Relaxed crystal structures

GeOsS (P2/m), relaxed in r2SCAN:
{"group": "P2/m", "cell": {"a": 5.515, "b": 3.057, "c": 6.025, "beta": 84.29}, "sites": [["Os", "1a", 0, 0, 0], ["Os", "1h", 0.5, 0.5, 0.5], ["Ge", "2m", 0.1844, 0, 0.3679], ["S", "2n", 0.2941, 0.5, 0.8497]]}

TiOsS (F-43m), relaxed in r2SCAN:
{"group": "F-43m", "cell": {"a": 5.765}, "sites": [["Ti", "4a", 0, 0, 0], ["S", "4b", 0.5, 0.5, 0.5], ["Os", "4c", 0.25, 0.25, 0.25]]}

GeOs2AsS2 (Cm), relaxed in r2SCAN:
{"group": "Cm", "cell": {"a": 10.281, "b": 6.374, "c": 5.99, "beta": 90.67}, "sites": [["Os", "4b", 0.135, 0.2159, 0.5], ["Os", "2a", 0.3757, 0, 0.0081], ["Os", "2a", 0.855, 0, 1.0133], ["As", "2a", 0.957, 0, 0.373], ["As", "2a", 0.4844, 0, 0.3763], ["S", "2a", 0.3018, 0, 0.6325], ["S", "2a", 0.7711, 0, 0.6278], ["Ge", "4b", 0.0378, 0.2398, 0.8646], ["S", "4b", 0.2143, 0.2388, 0.1289]]}

GeOsS (P21/c), relaxed in r2SCAN:
{"group": "P2_1/c", "cell": {"a": 6.096, "b": 6.086, "c": 6.067, "beta": 120.82}, "sites": [["Os", "4e", 0.2663, 0.0083, 0.2614], ["Ge", "4e", 0.1625, 0.6462, 0.3394], ["S", "4e", 0.337, 0.3785, 0.1676]]}

SnOsS (Pmn21), relaxed in r2SCAN:
{"group": "Pmn2_1", "cell": {"a": 3.093, "b": 5.61, "c": 6.311}, "sites": [["Os", "2a", 0, 0.7045, 0], ["Sn", "2a", 0, 0.9265, 0.3617], ["S", "2a", 0, 0.5669, 0.6337]]}

OsSiS (Pmn21), relaxed in PBEsol:
{"group": "Pmn2_1", "cell": {"a": 2.917, "b": 5.987, "c": 5.141}, "sites": [["Os", "2a", 0, 0.737, 0.012], ["Si", "2a", 0, 0.1063, 0.1745], ["S", "2a", 0, 0.3681, 0.8431]]}
